Relaxed point defects in NaNbTe2 (P63/mmc)

Each is one defect in a periodic cell, named by the atoms that it adds and removes. Nearby atoms may have rearranged, and its site needn't be the most stable one. Unless it was free, the lattice is the bulk crystal's, which may come from another functional.

Te in place of one Na atom (Na13Nb14Te29, charge -3), loosely relaxed in r2SCAN+rVV10:
56
Lattice="7.6016 6.5831 0 -1.9004 9.8747 0 0 0 16.0234" pbc="T T T"
Na 1.627 9.887 -0.002
Na 3.931 13.385 0.005
Te 1.905 5.487 2.284
Te 3.798 8.778 2.304
Te 1.898 12.078 2.311
Te 5.71 12.065 2.311
Te 5.681 5.477 2.446
Te 0.002 2.23 2.46
Te 0.027 8.749 2.457
Nb 1.918 3.33 4.134
Nb 0.026 6.549 4.132
Nb 3.766 6.592 4.126
Nb 1.928 9.878 4.129
Nb 5.687 9.895 4.136
Nb 3.799 13.146 4.129
Nb 0.001 0.006 4.186
Te 0.005 2.228 5.906
Te 1.904 5.486 5.896
Te 5.67 5.475 5.897
Te 0.026 8.756 5.901
Te 3.808 8.778 5.88
Te 1.901 12.068 5.875
Te 5.702 12.075 5.881
Na 0.001 0 8.005
Na 1.908 3.297 8.012
Na -0.005 6.574 8.008
Na 3.797 6.591 8.011
Na 1.909 9.868 8.002
Na 5.706 9.882 8.002
Na 3.794 13.162 8
Te -0.006 4.39 10.137
Te 3.808 4.393 10.129
Te 1.887 7.672 10.129
Te 5.678 7.701 10.113
Te 0.038 10.985 10.105
Te 3.809 10.971 10.117
Te 5.694 14.232 10.109
Nb -1.897 9.87 11.821
Nb 1.91 3.321 11.872
Nb 0.003 6.572 11.889
Nb 3.773 6.58 11.877
Nb 1.948 9.861 11.872
Nb 5.679 9.898 11.892
Nb 3.784 13.128 11.878
Te 0.042 10.989 13.535
Te 5.68 7.688 13.564
Te 5.685 14.246 13.57
Te -0.001 4.394 13.701
Te 3.805 4.384 13.697
Te 1.91 7.685 13.704
Te 3.795 10.971 13.725
Na 1.754 3.049 16.008
Na 4.059 6.577 16.011
Na -0.131 6.835 16.008
Na 5.837 9.637 16.019
Te -1.819 9.942 16.019

Te in place of one Na atom (Na13Nb14Te29, charge -2, atomic moments summing to 0.8 μB), loosely relaxed in r2SCAN+rVV10:
56
Lattice="7.6016 6.5831 0 -1.9004 9.8747 0 0 0 16.0234" pbc="T T T"
Na -0.153 6.73 0.016
Te 5.081 15.418 0.003
Te 0.012 2.182 2.316
Te 1.906 5.526 2.269
Te 3.803 8.794 2.296
Te 1.89 12.092 2.316
Te 5.692 12.068 2.303
Te 0.036 8.836 2.388
Te 5.666 5.545 2.563
Nb 1.89 3.342 4.069
Nb 0.004 6.601 4.071
Nb 1.94 9.908 4.11
Nb 5.722 9.894 4.077
Nb 3.806 13.164 4.118
Nb 0.031 0.05 4.165
Nb 3.736 6.65 4.152
Te 1.88 12.105 5.848
Te 5.718 12.087 5.846
Te 0.015 2.253 5.87
Te 1.865 5.502 5.855
Te 5.684 5.509 5.899
Te 0.039 8.78 5.867
Te 3.832 8.833 5.872
Na 0.018 0.026 8
Na 1.926 3.319 8.009
Na 0.017 6.6 8.018
Na 3.801 6.602 7.996
Na 1.913 9.898 7.994
Na 5.713 9.912 8.013
Na 3.801 13.181 8.005
Te 0.03 4.378 10.134
Te 5.692 7.713 10.127
Te 0.046 10.999 10.143
Te 5.725 14.265 10.107
Te 3.804 4.412 10.174
Te 1.955 7.712 10.153
Te 3.788 10.979 10.15
Nb 0.019 0.048 11.847
Nb 1.903 3.293 11.932
Nb 0.08 6.568 11.854
Nb 3.825 6.603 11.935
Nb 1.905 9.876 11.938
Nb 5.708 9.915 11.888
Nb 3.806 13.157 11.89
Te 5.77 14.269 13.459
Te 5.737 7.756 13.625
Te 0.001 4.418 13.7
Te 3.818 4.373 13.697
Te 1.918 7.676 13.728
Te -0.023 10.969 13.689
Te 3.816 10.966 13.705
Na 1.832 3.249 15.997
Na 3.984 6.525 15.982
Na 5.77 9.742 16.018
Na 1.752 9.835 16.016
Na 3.674 12.903 16.013

Te in place of one Nb atom (Na14Nb13Te29, charge +1), relaxed in r2SCAN+rVV10:
56
Lattice="7.6016 6.5831 0 -1.9004 9.8747 0 0 0 16.0234" pbc="T T T"
Na -1.871 9.867 0.059
Te 0.095 2.493 2.122
Te 5.525 5.274 2.163
Te 1.926 5.54 2.157
Te 3.873 8.762 2.205
Te 1.828 11.96 2.234
Te 5.701 12.13 2.247
Te 0.047 8.735 2.252
Nb 1.998 3.451 4.005
Nb 0.084 6.552 4.004
Nb 3.738 6.554 4.005
Te 6.767 7.103 4.004
Nb 1.985 9.779 4.005
Nb 5.722 9.958 4.005
Nb 3.672 13.032 4.004
Te 5.524 5.274 5.846
Te 0.046 8.734 5.756
Te 3.872 8.762 5.805
Te 1.829 11.961 5.776
Te 5.701 12.131 5.761
Te 0.095 2.492 5.889
Te 1.925 5.541 5.852
Na -1.869 9.868 7.948
Na 1.875 9.793 8.042
Na 1.986 3.324 8.141
Na 0.009 6.617 8.053
Na 3.83 6.607 8.103
Na 5.7 9.907 8.088
Na 3.805 13.072 8.106
Te 5.747 7.674 10.243
Te 0.014 10.955 10.246
Te 5.721 14.261 10.244
Te 0.02 4.389 10.258
Te 3.841 4.384 10.27
Te 1.925 7.667 10.262
Te 3.811 10.945 10.262
Nb 1.919 3.272 12.016
Nb 0.012 6.579 12.016
Nb 3.844 6.583 12.015
Nb -1.878 9.859 12.016
Nb 1.903 9.857 12.015
Nb 5.726 9.855 12.016
Nb 3.837 13.147 12.016
Te 0.021 4.389 13.774
Te 3.84 4.384 13.761
Te 1.926 7.667 13.769
Te 5.747 7.674 13.787
Te 3.811 10.945 13.769
Te 0.015 10.955 13.786
Te 5.721 14.261 13.788
Na 1.987 3.322 15.891
Na 3.83 6.606 15.928
Na 5.702 9.906 15.942
Na 3.807 13.071 15.926
Na 0.012 6.62 15.98
Na 1.877 9.793 15.987

Te in place of one Nb atom (Na14Nb13Te29, charge -1), relaxed in r2SCAN+rVV10:
56
Lattice="7.6016 6.5831 0 -1.9004 9.8747 0 0 0 16.0234" pbc="T T T"
Na 1.954 3.324 0.042
Na 0.001 6.638 0.022
Na 1.949 9.835 0.036
Na 0.033 0.047 0.132
Na 5.782 9.91 0.052
Te 5.38 5.304 1.759
Te 0.064 2.342 2.225
Te 1.946 5.53 2.216
Te 0.108 8.774 2.224
Te 3.952 8.747 2.288
Te 1.939 12.021 2.273
Te 5.709 12.222 2.262
Nb 1.993 3.399 4.005
Te 6.864 6.16 4.004
Nb 3.912 6.419 4.004
Nb 0.103 6.603 4.004
Nb 2.005 9.826 4.005
Nb 5.791 10.037 4.004
Nb 3.73 13.361 4.005
Te 3.952 8.747 5.721
Te 1.94 12.021 5.736
Te 5.71 12.223 5.747
Te 0.064 2.342 5.784
Te 1.945 5.531 5.793
Te 0.107 8.772 5.783
Te 5.381 5.304 6.25
Na 0.035 0.048 7.875
Na 1.954 3.325 7.965
Na 0.001 6.637 7.99
Na 1.949 9.833 7.965
Na 5.78 9.911 7.955
Na 3.679 6.724 8.141
Na 3.811 12.983 8.133
Te 0.004 4.4 10.241
Te 5.719 7.682 10.244
Te 0.002 10.98 10.231
Te 5.688 14.279 10.244
Te 3.788 4.383 10.257
Te 1.871 7.694 10.278
Te 3.813 10.933 10.268
Nb 0.008 0.007 12.016
Nb 1.888 3.286 12.016
Nb -0.035 6.581 12.016
Nb 3.806 6.58 12.016
Nb 1.877 9.886 12.016
Nb 5.73 9.858 12.016
Nb 3.794 13.159 12.016
Te 0.004 4.401 13.791
Te 3.788 4.383 13.774
Te 1.871 7.692 13.754
Te 5.718 7.682 13.788
Te 3.814 10.934 13.763
Te 0.002 10.981 13.801
Te 5.688 14.278 13.788
Na 3.68 6.722 15.891
Na 3.814 12.981 15.901

Te in place of one Nb atom (Na14Nb13Te29, charge -3), loosely relaxed in r2SCAN+rVV10:
56
Lattice="7.6016 6.5831 0 -1.9004 9.8747 0 0 0 16.0234" pbc="T T T"
Na 0.075 0.087 0.124
Na 1.983 3.35 0.074
Na -0.033 6.612 0.076
Na 1.954 9.83 0.1
Na 5.767 9.895 0.113
Te 5.443 5.36 1.64
Te 0.11 2.348 2.199
Te 1.947 5.551 2.185
Te 0.077 8.769 2.217
Te 3.93 8.711 2.309
Te 1.974 12.033 2.276
Te 5.667 12.173 2.29
Nb 2.03 3.45 4.004
Te 6.798 6.172 4.004
Nb 3.95 6.314 4.003
Nb 0.089 6.581 4.004
Nb 1.96 9.823 4.004
Nb 5.818 9.948 4.004
Nb 3.725 13.448 4.004
Te 3.93 8.709 5.7
Te 1.974 12.034 5.733
Te 5.667 12.173 5.718
Te 0.11 2.349 5.81
Te 1.948 5.552 5.823
Te 0.077 8.769 5.791
Te 5.442 5.359 6.367
Na 0.072 0.086 7.883
Na 1.983 3.351 7.936
Na -0.033 6.612 7.931
Na 1.954 9.83 7.91
Na 5.766 9.895 7.896
Na 3.65 6.763 8.13
Na 3.843 12.954 8.102
Te -0.006 4.395 10.231
Te 5.712 7.688 10.243
Te 0.003 10.987 10.224
Te 5.683 14.276 10.241
Te 3.787 4.381 10.252
Te 1.855 7.694 10.276
Te 3.806 10.926 10.263
Nb 1.884 3.29 12.016
Nb -0.044 6.574 12.016
Nb 3.797 6.582 12.016
Nb -1.886 9.885 12.016
Nb 1.868 9.888 12.015
Nb 5.728 9.865 12.017
Nb 3.792 13.151 12.016
Te -0.005 4.396 13.801
Te 3.786 4.381 13.78
Te 1.855 7.695 13.756
Te 5.712 7.688 13.79
Te 3.805 10.926 13.769
Te 0.003 10.988 13.807
Te 5.683 14.276 13.791
Na 3.649 6.764 15.903
Na 3.843 12.955 15.929

Te in place of one Nb atom (Na14Nb13Te29, charge -2, atomic moments summing to 0.8 μB), loosely relaxed in r2SCAN+rVV10:
56
Lattice="7.6016 6.5831 0 -1.9004 9.8747 0 0 0 16.0234" pbc="T T T"
Na -0.017 6.625 0.05
Na 0.056 0.062 0.128
Na 1.969 3.342 0.054
Na 1.953 9.829 0.082
Na 5.781 9.903 0.093
Te 5.417 5.325 1.685
Te 0.102 2.341 2.206
Te 1.946 5.547 2.183
Te 0.096 8.775 2.218
Te 3.946 8.726 2.305
Te 1.946 12.035 2.282
Te 5.69 12.21 2.275
Nb 2.006 3.451 4.004
Te 6.82 6.161 4.004
Nb 3.924 6.353 4.004
Nb 0.109 6.588 4.004
Nb 1.988 9.829 4.004
Nb 5.828 10.004 4.004
Nb 3.714 13.432 4.004
Te 3.945 8.726 5.703
Te 1.946 12.035 5.726
Te 5.69 12.21 5.732
Te 0.101 2.34 5.802
Te 1.947 5.547 5.825
Te 0.097 8.775 5.79
Te 5.417 5.326 6.324
Na 0.057 0.062 7.88
Na 1.953 9.829 7.928
Na 5.781 9.903 7.916
Na 1.968 3.342 7.953
Na -0.017 6.624 7.958
Na 3.661 6.751 8.13
Na 3.829 12.956 8.115
Te -0.004 4.394 10.239
Te 5.713 7.683 10.243
Te -0.002 10.981 10.23
Te 5.684 14.27 10.244
Te 3.785 4.382 10.255
Te 1.862 7.693 10.276
Te 3.805 10.926 10.265
Nb 1.885 3.287 12.016
Nb -0.038 6.575 12.016
Nb 3.799 6.58 12.015
Nb -1.897 9.877 12.016
Nb 1.87 9.884 12.016
Nb 5.723 9.858 12.016
Nb 3.788 13.152 12.016
Te -0.005 4.394 13.793
Te 3.785 4.382 13.777
Te 1.862 7.693 13.756
Te 5.712 7.683 13.788
Te 3.805 10.926 13.767
Te -0.002 10.981 13.803
Te 5.684 14.27 13.788
Na 3.661 6.751 15.902
Na 3.828 12.956 15.916

One Na vacancy (Na31Nb32Te64, charge -1), relaxed in r2SCAN+rVV10:
127
Lattice="15.2031 0 0 7.6016 13.1663 0 0 0 16.0234" pbc="T T T"
Na 3.713 0.005 0.004
Na 7.6 0.001 0
Na 17.057 3.224 0.001
Na 5.692 3.287 0.004
Na 9.509 3.287 0.004
Na 3.8 6.584 0.001
Na 7.601 6.594 0.005
Na 11.401 6.584 0
Na 5.743 9.948 0.005
Na 9.457 9.953 0.001
Te 3.795 2.197 2.243
Te 7.601 2.196 2.237
Te 11.407 2.193 2.242
Te 15.202 2.164 2.244
Te 5.701 5.489 2.237
Te 9.503 5.489 2.237
Te 13.305 5.474 2.23
Te 17.1 5.476 2.231
Te 7.603 8.785 2.243
Te 11.392 8.79 2.23
Te 15.202 8.78 2.229
Te 19.014 8.79 2.231
Te 9.473 12.089 2.245
Te 13.289 12.078 2.231
Te 17.117 12.076 2.231
Te 20.934 12.089 2.243
Nb 15.201 0.002 4.028
Nb 5.701 3.294 4.008
Nb 9.499 3.293 4.008
Nb 13.309 3.286 4.011
Nb 17.091 3.288 4.011
Nb 7.6 6.581 4.008
Nb 11.405 6.587 3.999
Nb 15.2 6.583 3.999
Nb 18.998 6.587 4.001
Nb 9.5 9.887 4.012
Nb 13.3 9.877 3.999
Nb 17.102 9.876 4
Nb 20.903 9.886 4.011
Nb 11.39 13.164 4.011
Nb 15.201 13.163 4
Nb 19.013 13.161 4.011
Te 3.801 2.2 5.779
Te 7.602 2.191 5.774
Te 11.401 2.196 5.779
Te 15.202 2.201 5.792
Te 5.697 5.491 5.774
Te 9.507 5.49 5.773
Te 13.303 5.489 5.771
Te 17.101 5.491 5.771
Te 7.602 8.778 5.779
Te 11.405 8.78 5.77
Te 15.201 8.78 5.767
Te 19.002 8.781 5.771
Te 9.505 12.071 5.792
Te 13.303 12.07 5.771
Te 17.103 12.069 5.771
Te 20.902 12.069 5.792
Na 3.805 0.004 8.011
Na 7.601 0 8.012
Na 11.399 0 8.012
Na 15.202 0.001 8.012
Na 5.704 3.295 8.015
Na 9.497 3.295 8.015
Na 13.298 3.295 8.012
Na 17.102 3.297 8.013
Na 3.8 6.584 8.012
Na 7.601 6.58 8.014
Na 11.402 6.584 8.012
Na 15.202 6.589 8.009
Na 5.699 9.872 8.012
Na 9.505 9.872 8.012
Na 13.305 9.874 8.01
Na 17.098 9.873 8.009
Te 1.901 1.099 10.232
Te 13.298 1.097 10.233
Te 15.199 4.39 10.245
Te 7.601 10.968 10.232
Te 11.403 10.972 10.245
Te 19.001 10.97 10.245
Te 5.701 1.1 10.253
Te 9.5 1.098 10.253
Te 3.8 4.388 10.253
Te 7.598 4.389 10.258
Te 11.398 4.388 10.253
Te 5.701 7.678 10.253
Te 9.499 7.677 10.253
Te 13.296 7.678 10.251
Te 17.106 7.677 10.25
Te 15.201 10.976 10.251
Nb 0.001 0.001 11.997
Nb 3.791 0.007 12.012
Nb 7.601 0.005 12.024
Nb 11.412 0.005 12.013
Nb 1.898 3.282 12.012
Nb 5.7 3.292 12.025
Nb 9.503 3.291 12.024
Nb 13.302 3.281 12.013
Nb 3.806 6.582 12.024
Nb 7.601 6.586 12.025
Nb 11.398 6.582 12.024
Nb 15.203 6.587 12.016
Nb 5.711 9.882 12.012
Nb 9.495 9.881 12.012
Nb 13.304 9.875 12.017
Nb 17.102 9.874 12.016
Te 1.87 1.081 13.78
Te 5.686 1.092 13.794
Te 9.513 1.091 13.793
Te 13.33 1.078 13.78
Te 3.788 4.379 13.793
Te 7.6 4.388 13.795
Te 11.41 4.378 13.793
Te 15.2 4.383 13.781
Te 5.702 7.694 13.793
Te 9.498 7.693 13.793
Te 13.3 7.679 13.787
Te 17.103 7.678 13.787
Te 7.601 11.003 13.779
Te 11.396 10.975 13.782
Te 15.202 10.972 13.787
Te 19.007 10.972 13.781
Na 13.341 3.217 16.022
Na 15.203 6.574 16.019
Na 13.293 9.881 16.019
Na 17.111 9.88 16.019
Na 19.083 13.164 16.021
